Crystal record: FrCsAgAlCl6 (F-43m)

This crystal was modelled from Fr2AgInCl6 (Fm-3m; itself a constructed crystal) by replacing 50% of the Fr by Cs in an ordered pattern, then replacing In by Al.

Structure relaxed by r2SCAN in our DFT code. Also run on that structure: the hybrid HSE06 (our DFT code). Relaxed separately: PBEsol (VASP) and r2SCAN+rVV10+SOC (our DFT code).

Computing times, on virtual CPUs of a shared AMD EPYC server
Method | k-points | One run
r2SCAN (our DFT code) | 4×4×4 | 35 s on 1 CPU
PBEsol (VASP) | 4×4×4 | not given
r2SCAN+rVV10+SOC (our DFT code) | 4×4×4 | 41 s on 2 CPUs
HSE06 (our DFT code) | 2×2×2 | 42 s on 1 CPU
N12-SX (VASP) | 2×2×2 | not given
HSE06+BSE (VASP) | 4×4×4 | not given
One run is the wall time to compute the 10-atom cell from scratch, at fixed geometry with those k-points, plus any analysis of its bands, orbitals and charges, which differs between methods. The time of a method with +BSE in its name includes its semilocal bands and screening, but not the run whose gap it borrows.

The crystal is cubic, F-43m (No. 216), with a = 10.275 Å. Its sites are Cl 24f (0, 0, 0.2707); Ag 4a (0, 0, 0); Al 4b (0, 0, 1/2); Cs 4d (1/4, 1/4, 3/4); Fr 4c (1/4, 1/4, 1/4). Al has 6 Cl at 2.36 Å; Ag has 6 Cl at 2.78 Å.

Property | r2SCAN | HSE06 | PBEsol | r2SCAN+rVV10+SOC
Band gap (eV) | 2.89 | 3.77 | 2.06 | 2.81
Formation energy (eV/atom) | −1.800 | n/a | −1.570 | −1.873
Volume per atom (Å³) | 27.12 | n/a | 25.97 | 26.38
Mean static permittivity | 8.8 | n/a | 9.4 | n/a
Bulk modulus (GPa) | n/a | n/a | 33 | n/a
Harmonic-mean electron mass (m_e) | 0.340 | n/a | 0.305 | 0.335
Mean electronic permittivity | 3.19 | n/a | 3.60 | n/a
Shear modulus (GPa) | n/a | n/a | 12 | n/a

In r2SCAN the gap is direct; the valence edge is mainly Ag d and Cl p; the conduction edge is mainly Ag s and Al s. Excitons were added by the Bethe-Salpeter equation (HSE06+BSE, in VASP), on r2SCAN bands moved rigidly to the gap of HSE06. In tests, such excitons' binding energies lay 10 to 90% above those of published calculations. The ions are held still. In a polar crystal their screening weakens the real binding, at times severalfold if it is well under 1 eV. The equation's k-mesh and limited bands can put its refractive index 5% off, or 10% near the absorption edge. HSE06's gap is often 1 to 3 eV too narrow in a wide-gap crystal, and about 1 eV in a thin film, which puts the excitons too low by as much, and an index up to 15% too high. In HSE06+BSE, the lowest direct exciton's binding energy is 0.84 eV and the mean refractive index at 589 nm is 1.92. The binding energy counts from the smallest direct gap, and that exciton is dark or weak.

At 0 K, r2SCAN finds no imaginary vibration at the zone centre.